Relaxed surfaces of SnPd2In3 (Pn-3m)

Miller indices refer to the conventional cell with roughly a = 6.4 Å. A slab's termination, or an adsorbate's site, needn't be the most stable one. Unless it was free, the lattice is the bulk crystal's, which may come from another functional.

A (111) slab with C added as an adsorbate (1 C, 12 In, 8 Pd and 4 Sn atoms), relaxed in RPBE with the first 12 atoms held:
25
Lattice="9.2993 0 0 4.6496 8.0534 0 0 0 20.0346" pbc="T T F"
Sn 0 0 5.948
In 6.997 4.04 5.932
In 11.602 4.04 5.932
In 9.299 8.027 5.932
Pd 2.31 1.334 6.875
Pd 6.989 1.334 6.875
Pd 4.65 5.386 6.875
Pd 9.299 5.369 6.958
Sn 4.65 2.684 7.79
In 9.299 2.656 7.822
In 6.949 6.726 7.822
In 11.649 6.726 7.822
In 6.799 1.443 9.566
In 2.325 1.235 9.713
Sn 9.425 5.296 9.744
In 4.743 5.422 9.713
Pd 4.602 2.712 10.619
Pd 7.158 6.605 10.65
Pd 9.248 2.409 10.673
Pd 11.837 6.894 10.673
C 8.336 0.556 10.961
In 11.61 4.035 11.436
In 4.722 0.026 11.634
In 6.988 3.951 11.634
Sn 5.207 7.732 12.214

A (111) slab with C added as an adsorbate (1 C, 12 In, 8 Pd and 4 Sn atoms), relaxed in RPBE with the first 12 atoms held:
25
Lattice="9.2993 0 0 4.6496 8.0534 0 0 0 20.0346" pbc="T T F"
Sn 0 0 5.948
In 6.997 4.04 5.932
In 11.602 4.04 5.932
In 9.299 8.027 5.932
Pd 2.31 1.334 6.875
Pd 6.989 1.334 6.875
Pd 4.65 5.386 6.875
Pd 9.299 5.369 6.958
Sn 4.65 2.684 7.79
In 9.299 2.656 7.822
In 6.949 6.726 7.822
In 11.649 6.726 7.822
In 6.996 1.33 9.678
In 2.379 1.461 9.697
Sn 9.515 5.244 9.717
In 4.574 5.263 9.697
Pd 6.536 6.964 10.551
Pd 4.732 2.637 10.728
Pd 9.341 2.659 10.67
Pd 11.667 6.688 10.67
C 8.123 6.048 11.303
In 2.441 3.96 11.739
In 7.015 4.014 11.682
In 9.33 8.025 11.682
Sn 9.033 0.154 11.759

A (111) slab with C added as an adsorbate (1 C, 12 In, 8 Pd and 4 Sn atoms), relaxed in RPBE with the first 12 atoms held:
25
Lattice="9.2993 0 0 4.6496 8.0534 0 0 0 20.0346" pbc="T T F"
Sn 0 0 5.948
In 6.997 4.04 5.932
In 11.602 4.04 5.932
In 9.299 8.027 5.932
Pd 2.31 1.334 6.875
Pd 6.989 1.334 6.875
Pd 4.65 5.386 6.875
Pd 9.299 5.369 6.958
Sn 4.65 2.684 7.79
In 9.299 2.656 7.822
In 6.949 6.726 7.822
In 11.649 6.726 7.822
In 2.187 1.217 9.696
In 7.094 1.273 9.696
Sn 9.271 5.385 9.692
In 4.689 5.551 9.696
Pd 4.14 2.979 10.449
Pd 9.303 2.676 10.673
Pd 11.633 6.712 10.673
Pd 7.02 6.685 10.772
C 5.663 2.1 11.314
In 4.674 0.026 11.732
In 6.965 3.993 11.732
Sn 4.679 8.036 11.651
In 11.316 4.205 11.86

A (111) slab (12 In, 8 Pd and 4 Sn atoms), relaxed in RPBE with the first 12 atoms held:
24
Lattice="9.2993 0 0 4.6496 8.0534 0 0 0 20.0346" pbc="T T F"
Sn 0 0 5.948
In 6.997 4.04 5.932
In 11.602 4.04 5.932
In 9.299 8.027 5.932
Pd 2.31 1.334 6.875
Pd 6.989 1.334 6.875
Pd 4.65 5.386 6.875
Pd 9.299 5.369 6.958
Sn 4.65 2.684 7.79
In 9.299 2.656 7.822
In 6.949 6.726 7.822
In 11.649 6.726 7.822
In 2.297 1.331 9.684
In 6.994 1.331 9.683
In 4.646 5.398 9.684
Sn 9.296 5.371 9.704
Pd 4.646 2.687 10.56
Pd 9.295 2.675 10.632
Pd 6.959 6.72 10.632
Pd 11.63 6.72 10.632
In 4.645 0.03 11.504
Sn 9.294 0.003 11.492
In 2.345 4.015 11.504
In 6.946 4.016 11.504

A (111) slab with CH3 added as an adsorbate (1 C, 3 H, 12 In, 8 Pd and 4 Sn atoms), relaxed in RPBE with the first 12 atoms held:
28
Lattice="9.2993 0 0 4.6496 8.0534 0 0 0 20.0346" pbc="T T F"
Sn 0 0 5.948
In 6.997 4.04 5.932
In 11.602 4.04 5.932
In 9.299 8.027 5.932
Pd 2.31 1.334 6.875
Pd 6.989 1.334 6.875
Pd 4.65 5.386 6.875
Pd 9.299 5.369 6.958
Sn 4.65 2.684 7.79
In 9.299 2.656 7.822
In 6.949 6.726 7.822
In 11.649 6.726 7.822
In 2.309 1.335 9.704
In 6.988 1.334 9.704
In 4.648 5.386 9.704
Sn 9.296 5.371 9.688
Pd 4.648 2.685 10.577
Pd 9.298 2.688 10.605
Pd 6.973 6.712 10.608
Pd 11.62 6.711 10.605
In 4.647 0.018 11.518
Sn 9.296 0.002 11.483
In 2.338 4.019 11.518
In 6.958 4.02 11.518
C 9.278 0.012 13.707
H 8.375 0.533 14.05
H 0.874 0.534 14.067
H 4.625 7.03 14.067

A (111) slab with CH3 added as an adsorbate (1 C, 3 H, 12 In, 8 Pd and 4 Sn atoms), relaxed in RPBE with the first 12 atoms held:
28
Lattice="9.2993 0 0 4.6496 8.0534 0 0 0 20.0346" pbc="T T F"
Sn 0 0 5.948
In 6.997 4.04 5.932
In 11.602 4.04 5.932
In 9.299 8.027 5.932
Pd 2.31 1.334 6.875
Pd 6.989 1.334 6.875
Pd 4.65 5.386 6.875
Pd 9.299 5.369 6.958
Sn 4.65 2.684 7.79
In 9.299 2.656 7.822
In 6.949 6.726 7.822
In 11.649 6.726 7.822
In 6.976 1.342 9.682
In 2.288 1.375 9.706
In 4.603 5.384 9.706
Sn 9.332 5.35 9.734
Pd 4.629 2.696 10.535
Pd 9.282 2.677 10.607
Pd 6.951 6.725 10.608
Pd 11.623 6.73 10.607
In 4.625 0.045 11.47
Sn 9.281 0.01 11.47
In 6.924 4.026 11.47
In 2.354 4.01 11.623
C 11.475 4.112 13.842
H 10.562 4.658 14.109
H 2.131 3.09 14.24
H 3.055 4.633 14.243
